Relaxed structures: P-6m2 WC(10-10) on Fd-3m Ge(110)

8 cells of WC(10-10) on 3 of Ge(110), with [0001] along [001]; the film is strained by +3.3% and −0.1% in the plane and −0.8% along its normal. The learned potential PET-MAD placed the film on the substrate, for up to three pairs of terminations. DFT then relaxed up to 6 Å on each side of the interface, with the rest of the substrate held and the rest of the film rigid, and the same atoms of each slab alone.

The interface (40 C, 66 Ge, 6 H and 40 W atoms), relaxed in r2SCAN+rVV10:
152
Lattice="0 5.658 0 -12.0024 0 0 0 0 48" pbc="T T F"
H -11.991 1.942 7.171
H -7.991 1.942 7.171
H -3.99 1.942 7.171
H -10.001 5.136 7.167
H -6 5.136 7.167
H -1.999 5.136 7.167
Ge -11.999 2.852 8.413
Ge -7.998 2.852 8.413
Ge -3.997 2.852 8.413
Ge -9.998 4.229 8.412
Ge -5.997 4.229 8.412
Ge -1.997 4.229 8.412
Ge -9.998 0.001 10.384
Ge -5.998 0.001 10.384
Ge -1.997 0.001 10.384
Ge -11.998 1.418 10.384
Ge -7.998 1.418 10.384
Ge -3.997 1.418 10.384
Ge -12.001 2.829 12.386
Ge -8 2.829 12.386
Ge -3.999 2.829 12.386
Ge -9.999 4.246 12.386
Ge -5.999 4.246 12.386
Ge -1.998 4.246 12.386
Ge -10.002 0 14.387
Ge -6.001 0 14.387
Ge -2 0 14.387
Ge -8.002 1.415 14.387
Ge -4.001 1.415 14.387
Ge 0 1.415 14.387
Ge -8.002 2.829 16.387
Ge -4.001 2.829 16.387
Ge 0 2.829 16.387
Ge -10.002 4.244 16.387
Ge -6.001 4.244 16.387
Ge -2 4.244 16.387
Ge -10.002 0 18.388
Ge -6.001 0 18.388
Ge -2 0 18.388
Ge -8.002 1.415 18.388
Ge -4.001 1.415 18.388
Ge 0 1.415 18.388
Ge -8.002 2.829 20.388
Ge -4.001 2.829 20.388
Ge 0 2.829 20.388
Ge -10.002 4.244 20.388
Ge -6.001 4.244 20.388
Ge -2 4.244 20.388
Ge -10.002 0 22.389
Ge -6.001 0 22.389
Ge -2 0 22.389
Ge -8.002 1.415 22.389
Ge -4.001 1.415 22.389
Ge 0 1.415 22.389
Ge -11.994 2.826 24.396
Ge -8.009 2.826 24.396
Ge -4 2.847 24.371
Ge -10.002 4.225 24.371
Ge -5.993 4.247 24.396
Ge -2.008 4.247 24.396
Ge -5.948 0.11 26.321
Ge -2.052 0.11 26.321
Ge -11.949 1.305 26.321
Ge -8.053 1.305 26.321
Ge -4 1.563 26.432
Ge -10.001 5.509 26.432
Ge -7.794 2.62 28.328
Ge -0.206 2.62 28.328
Ge -6.207 4.45 28.328
Ge -1.792 4.451 28.328
Ge -4 3.096 28.428
Ge -10.001 3.975 28.428
C -7.055 2.112 30.134
C -0.944 2.112 30.134
C -6.945 4.958 30.134
C -1.054 4.958 30.134
C -3.999 2.161 30.165
C -10.001 4.909 30.165
C -10.001 2.065 30.33
C -4 5.005 30.329
W -11.493 0.704 30.893
W -8.509 0.704 30.893
W -5.491 0.708 30.893
W -2.508 0.708 30.893
W -11.49 3.518 30.924
W -8.511 3.518 30.924
W -5.489 3.552 30.924
W -2.51 3.552 30.924
C -11.504 2.111 32.578
C -8.497 2.111 32.578
C -5.501 2.124 32.56
C -2.497 2.124 32.56
C -11.502 4.945 32.56
C -8.498 4.945 32.56
C -5.503 4.959 32.578
C -2.495 4.959 32.578
W -10.001 0.702 33.383
W -7 0.706 33.386
W -3.999 0.71 33.383
W -0.999 0.706 33.386
W -10.001 3.534 33.392
W -7 3.535 33.387
W -3.999 3.536 33.392
W -0.999 3.535 33.387
C -9.999 2.12 35.058
C -6.999 2.12 35.058
C -3.998 2.12 35.058
C -0.997 2.12 35.058
C -9.999 4.949 35.058
C -6.999 4.949 35.058
C -3.998 4.949 35.058
C -0.997 4.949 35.058
W -11.503 0.707 35.881
W -8.502 0.707 35.881
W -5.502 0.707 35.881
W -2.501 0.707 35.881
W -11.503 3.536 35.881
W -8.502 3.536 35.881
W -5.502 3.536 35.881
W -2.501 3.536 35.881
C -11.504 2.121 37.548
C -8.504 2.121 37.548
C -5.503 2.121 37.548
C -2.502 2.121 37.548
C -11.504 4.95 37.548
C -8.504 4.95 37.548
C -5.503 4.95 37.548
C -2.502 4.95 37.548
W -10.004 0.708 38.391
W -7.004 0.708 38.391
W -4.003 0.708 38.391
W -1.002 0.708 38.391
W -10.004 3.537 38.391
W -7.004 3.537 38.391
W -4.003 3.537 38.391
W -1.002 3.537 38.391
C -10.011 2.12 40.097
C -7.01 2.12 40.097
C -4.009 2.12 40.097
C -1.009 2.12 40.097
C -10.011 4.949 40.097
C -7.01 4.949 40.097
C -4.009 4.949 40.097
C -1.009 4.949 40.097
W -11.511 0.706 40.785
W -8.511 0.706 40.785
W -5.51 0.706 40.785
W -2.509 0.706 40.785
W -11.511 3.535 40.785
W -8.511 3.535 40.785
W -5.51 3.535 40.785
W -2.509 3.535 40.785

The strained slab of P-6m2 WC(10-10) alone (40 C and 40 W atoms), relaxed in r2SCAN+rVV10:
80
Lattice="0 5.658 0 -12.0024 0 0 0 0 24" pbc="T T F"
C -10.001 2.118 6.751
C -7 2.118 6.751
C -4 2.118 6.751
C -0.999 2.118 6.751
C -10.001 4.947 6.751
C -7 4.947 6.751
C -4 4.947 6.751
C -0.999 4.947 6.751
W -11.501 0.703 7.333
W -8.501 0.703 7.333
W -5.5 0.703 7.333
W -2.499 0.703 7.333
W -11.501 3.532 7.333
W -8.501 3.532 7.333
W -5.5 3.532 7.333
W -2.499 3.532 7.333
C -11.501 2.118 9.037
C -8.5 2.118 9.037
C -5.5 2.118 9.037
C -2.499 2.118 9.037
C -11.501 4.947 9.037
C -8.5 4.947 9.037
C -5.5 4.947 9.037
C -2.499 4.947 9.037
W -10.001 0.703 9.846
W -7 0.703 9.846
W -3.999 0.703 9.846
W -0.999 0.703 9.846
W -10.001 3.532 9.846
W -7 3.532 9.846
W -3.999 3.532 9.846
W -0.999 3.532 9.846
C -9.999 2.117 11.517
C -6.999 2.117 11.517
C -3.998 2.117 11.517
C -0.997 2.117 11.517
C -9.999 4.946 11.517
C -6.999 4.946 11.517
C -3.998 4.946 11.517
C -0.997 4.946 11.517
W -11.503 0.705 12.341
W -8.502 0.705 12.341
W -5.502 0.705 12.341
W -2.501 0.705 12.341
W -11.503 3.534 12.341
W -8.502 3.534 12.341
W -5.502 3.534 12.341
W -2.501 3.534 12.341
C -11.504 2.118 14.008
C -8.504 2.118 14.008
C -5.503 2.118 14.008
C -2.502 2.118 14.008
C -11.504 4.947 14.008
C -8.504 4.947 14.008
C -5.503 4.947 14.008
C -2.502 4.947 14.008
W -10.004 0.706 14.851
W -7.004 0.706 14.851
W -4.003 0.706 14.851
W -1.002 0.706 14.851
W -10.004 3.535 14.851
W -7.004 3.535 14.851
W -4.003 3.535 14.851
W -1.002 3.535 14.851
C -10.011 2.118 16.557
C -7.01 2.118 16.557
C -4.009 2.118 16.557
C -1.009 2.118 16.557
C -10.011 4.947 16.557
C -7.01 4.947 16.557
C -4.009 4.947 16.557
C -1.009 4.947 16.557
W -11.511 0.704 17.245
W -8.511 0.704 17.245
W -5.51 0.704 17.245
W -2.509 0.704 17.245
W -11.511 3.533 17.245
W -8.511 3.533 17.245
W -5.51 3.533 17.245
W -2.509 3.533 17.245
